Relaxed structures: Ta4AlS8

The amount of Br in Ta4AlS8 was varied, by putting it in place of one S atom (3-fold site) in cells of 52 and 13 atoms. In each cell the atoms and the lattice relaxed.

Ta4AlS8 (F-43m), relaxed in LDA (Quantum ESPRESSO):
{"group": "F-43m", "cell": {"a": 9.794}, "sites": [["Al", "4a", 0, 0, 0], ["S", "16e", 0.1334, 0.1334, 0.1334], ["S", "16e", 0.1344, 0.1344, 0.6344], ["Ta", "16e", 0.1054, 0.1054, 0.3946]]}

Ta4AlS8 (F-43m), relaxed in r2SCAN+SOC (our DFT code):
{"group": "F-43m", "cell": {"a": 9.976}, "sites": [["Al", "4a", 0, 0, 0], ["S", "16e", 0.1324, 0.1324, 0.1324], ["S", "16e", 0.1327, 0.1327, 0.6327], ["Ta", "16e", 0.1047, 0.1047, 0.3953]]}

Ta4AlS8 (F-43m), relaxed in HSE06 (our DFT code):
{"group": "F-43m", "cell": {"a": 9.949}, "sites": [["Al", "4a", 0, 0, 0], ["S", "16e", 0.1327, 0.1327, 0.1327], ["S", "16e", 0.1327, 0.1327, 0.6327], ["Ta", "16e", 0.1048, 0.1048, 0.3952]]}

Ta4AlS8 (F-43m), relaxed in HSE12s (our DFT code):
{"group": "F-43m", "cell": {"a": 9.935}, "sites": [["Al", "4a", 0, 0, 0], ["S", "16e", 0.1326, 0.1326, 0.1326], ["S", "16e", 0.1326, 0.1326, 0.6326], ["Ta", "16e", 0.1048, 0.1048, 0.3952]]}

Br substituting for S (3-fold site) in Ta4AlS8 (F-43m), 3.12% Br, relaxed in r2SCAN (our DFT code):
{"group": "R3m", "cell": {"a": 14.098, "c": 17.398}, "sites": [["Al", "3a", 0, 0, 0.9987], ["Al", "9b", 0.0026, 0.5013, 0.0003], ["Br", "3a", 0, 0, 0.6525], ["S", "3a", 0, 0, 0.1303], ["S", "9b", 0.0022, 0.5011, 0.6296], ["S", "9b", 0.0048, 0.5024, 0.1321], ["S", "9b", 0.0788, 0.1575, 0.2848], ["S", "9b", 0.0803, 0.1606, 0.7961], ["S", "9b", 0.1713, 0.0857, 0.4508], ["S", "9b", 0.1787, 0.0893, 0.956], ["S", "18c", 0.0092, 0.2519, 0.6245], ["S", "18c", 0.0145, 0.2586, 0.121], ["Ta", "3a", 0, 0, 0.3868], ["Ta", "9b", 0.0661, 0.1323, 0.5375], ["Ta", "9b", 0.1679, 0.3359, 0.7315], ["Ta", "9b", 0.1966, 0.0983, 0.1977], ["Ta", "18c", 0.0229, 0.2678, 0.8683]]}

Br substituting for S (3-fold site) in Ta4AlS8 (F-43m), 3.12% Br, relaxed in PBEsol (our DFT code):
{"group": "R3m", "cell": {"a": 13.944, "c": 17.25}, "sites": [["Al", "3a", 0, 0, 0.9999], ["Al", "9b", 0.0019, 0.501, 0.0014], ["Br", "3a", 0, 0, 0.6509], ["S", "3a", 0, 0, 0.1322], ["S", "9b", 0.0005, 0.5003, 0.6328], ["S", "9b", 0.0041, 0.5021, 0.134], ["S", "9b", 0.0784, 0.1569, 0.2848], ["S", "9b", 0.0791, 0.1582, 0.7931], ["S", "9b", 0.1739, 0.0869, 0.4508], ["S", "9b", 0.1788, 0.0894, 0.9553], ["S", "18c", 0.0106, 0.2529, 0.6234], ["S", "18c", 0.0142, 0.2583, 0.1205], ["Ta", "3a", 0, 0, 0.3868], ["Ta", "9b", 0.0673, 0.1346, 0.5368], ["Ta", "9b", 0.1676, 0.3351, 0.7286], ["Ta", "9b", 0.195, 0.0975, 0.1994], ["Ta", "18c", 0.0244, 0.2662, 0.8692]]}

Br substituting for S (3-fold site) in Ta4AlS8 (F-43m), 3.12% Br, relaxed in r2SCAN+SOC (our DFT code):
{"group": "R3m", "cell": {"a": 14.094, "c": 17.394}, "sites": [["Al", "3a", 0, 0, 0.9987], ["Al", "9b", 0.0025, 0.5012, 0.0003], ["Br", "3a", 0, 0, 0.6523], ["S", "3a", 0, 0, 0.1304], ["S", "9b", 0.0019, 0.501, 0.6297], ["S", "9b", 0.0046, 0.5023, 0.1322], ["S", "9b", 0.0787, 0.1574, 0.2849], ["S", "9b", 0.0801, 0.1602, 0.7958], ["S", "9b", 0.1715, 0.0857, 0.4508], ["S", "9b", 0.1787, 0.0894, 0.9561], ["S", "18c", 0.0093, 0.2521, 0.6244], ["S", "18c", 0.0143, 0.2584, 0.121], ["Ta", "3a", 0, 0, 0.387], ["Ta", "9b", 0.0662, 0.1324, 0.5375], ["Ta", "9b", 0.1678, 0.3357, 0.7314], ["Ta", "9b", 0.1963, 0.0982, 0.1979], ["Ta", "18c", 0.0231, 0.2676, 0.8683]]}

Br substituting for S (3-fold site) in Ta4AlS8 (F-43m), 3.12% Br, relaxed in HSE06 (our DFT code):
{"group": "R3m", "cell": {"a": 14.066, "c": 17.347}, "sites": [["Al", "3a", 0, 0, 0.9983], ["Al", "9b", 0.0029, 0.5015, 0], ["Br", "3a", 0, 0, 0.6522], ["S", "3a", 0, 0, 0.1303], ["S", "9b", 0.0023, 0.5011, 0.6293], ["S", "9b", 0.0052, 0.5026, 0.1324], ["S", "9b", 0.0784, 0.1568, 0.2845], ["S", "9b", 0.0801, 0.1602, 0.7963], ["S", "9b", 0.1713, 0.0857, 0.4508], ["S", "9b", 0.1794, 0.0897, 0.9558], ["S", "18c", 0.0097, 0.2521, 0.6246], ["S", "18c", 0.0148, 0.2587, 0.1211], ["Ta", "3a", 0, 0, 0.387], ["Ta", "9b", 0.0661, 0.1321, 0.5377], ["Ta", "9b", 0.168, 0.3359, 0.7319], ["Ta", "9b", 0.1964, 0.0982, 0.1974], ["Ta", "18c", 0.0226, 0.2678, 0.8682]]}

Br substituting for S (3-fold site) in Ta4AlS8 (F-43m), 3.12% Br, relaxed in HSE12s (our DFT code):
{"group": "R3m", "cell": {"a": 14.048, "c": 17.328}, "sites": [["Al", "3a", 0, 0, 0.9984], ["Al", "9b", 0.0031, 0.5015, 0.0001], ["Br", "3a", 0, 0, 0.6523], ["S", "3a", 0, 0, 0.1303], ["S", "9b", 0.0028, 0.5014, 0.6292], ["S", "9b", 0.0051, 0.5026, 0.1323], ["S", "9b", 0.0785, 0.157, 0.2844], ["S", "9b", 0.0803, 0.1606, 0.7966], ["S", "9b", 0.1711, 0.0855, 0.4507], ["S", "9b", 0.1793, 0.0897, 0.9558], ["S", "18c", 0.0095, 0.252, 0.6247], ["S", "18c", 0.0147, 0.2588, 0.121], ["Ta", "3a", 0, 0, 0.3865], ["Ta", "9b", 0.066, 0.132, 0.5378], ["Ta", "9b", 0.1681, 0.3362, 0.7318], ["Ta", "9b", 0.1967, 0.0984, 0.1973], ["Ta", "18c", 0.0223, 0.268, 0.8683]]}

Br substituting for S (3-fold site) in Ta4AlS8 (F-43m), 12.5% Br, relaxed in r2SCAN (our DFT code):
{"group": "R3m", "cell": {"a": 6.981, "c": 17.903}, "sites": [["Al", "3a", 0, 0, 0.004], ["Br", "3a", 0, 0, 0.6472], ["S", "3a", 0, 0, 0.1323], ["S", "9b", 0.1719, 0.3439, 0.4524], ["S", "9b", 0.1749, 0.3497, 0.9541], ["Ta", "3a", 0, 0, 0.3884], ["Ta", "9b", 0.199, 0.3979, 0.2029]]}

Br substituting for S (3-fold site) in Ta4AlS8 (F-43m), 12.5% Br, relaxed in PBEsol (our DFT code):
{"group": "R3m", "cell": {"a": 6.909, "c": 17.709}, "sites": [["Al", "3a", 0, 0, 0.004], ["Br", "3a", 0, 0, 0.6472], ["S", "3a", 0, 0, 0.1337], ["S", "9b", 0.1742, 0.3484, 0.4524], ["S", "9b", 0.1762, 0.3525, 0.9537], ["Ta", "3a", 0, 0, 0.3882], ["Ta", "9b", 0.1972, 0.3943, 0.2028]]}

Br substituting for S (3-fold site) in Ta4AlS8 (F-43m), 12.5% Br, relaxed in LDA (Quantum ESPRESSO):
{"group": "R3m", "cell": {"a": 6.847, "c": 17.552}, "sites": [["Al", "3a", 0, 0, 0.0041], ["Br", "3a", 0, 0, 0.6472], ["S", "3a", 0, 0, 0.1338], ["S", "9b", 0.1748, 0.3497, 0.4524], ["S", "9b", 0.1762, 0.3525, 0.9537], ["Ta", "3a", 0, 0, 0.3882], ["Ta", "9b", 0.1968, 0.3937, 0.2028]]}

Br substituting for S (3-fold site) in Ta4AlS8 (F-43m), 12.5% Br, relaxed in r2SCAN+SOC (our DFT code):
{"group": "R3m", "cell": {"a": 6.982, "c": 17.889}, "sites": [["Al", "3a", 0, 0, 0.0039], ["Br", "3a", 0, 0, 0.6472], ["S", "3a", 0, 0, 0.1324], ["S", "9b", 0.172, 0.344, 0.4524], ["S", "9b", 0.1749, 0.3498, 0.9541], ["Ta", "3a", 0, 0, 0.3885], ["Ta", "9b", 0.1989, 0.3978, 0.2029]]}

Br substituting for S (3-fold site) in Ta4AlS8 (F-43m), 12.5% Br, relaxed in HSE06 (our DFT code):
{"group": "R3m", "cell": {"a": 6.963, "c": 17.864}, "sites": [["Al", "3a", 0, 0, 0.0042], ["Br", "3a", 0, 0, 0.6468], ["S", "3a", 0, 0, 0.1329], ["S", "9b", 0.172, 0.3441, 0.4522], ["S", "9b", 0.1753, 0.3506, 0.9541], ["Ta", "3a", 0, 0, 0.3885], ["Ta", "9b", 0.1992, 0.3984, 0.2029]]}

Br substituting for S (3-fold site) in Ta4AlS8 (F-43m), 12.5% Br, relaxed in HSE12s (our DFT code):
{"group": "R3m", "cell": {"a": 6.954, "c": 17.839}, "sites": [["Al", "3a", 0, 0, 0.0045], ["Br", "3a", 0, 0, 0.6467], ["S", "3a", 0, 0, 0.133], ["S", "9b", 0.1718, 0.3436, 0.4522], ["S", "9b", 0.175, 0.3501, 0.9541], ["Ta", "3a", 0, 0, 0.3881], ["Ta", "9b", 0.1992, 0.3985, 0.203]]}
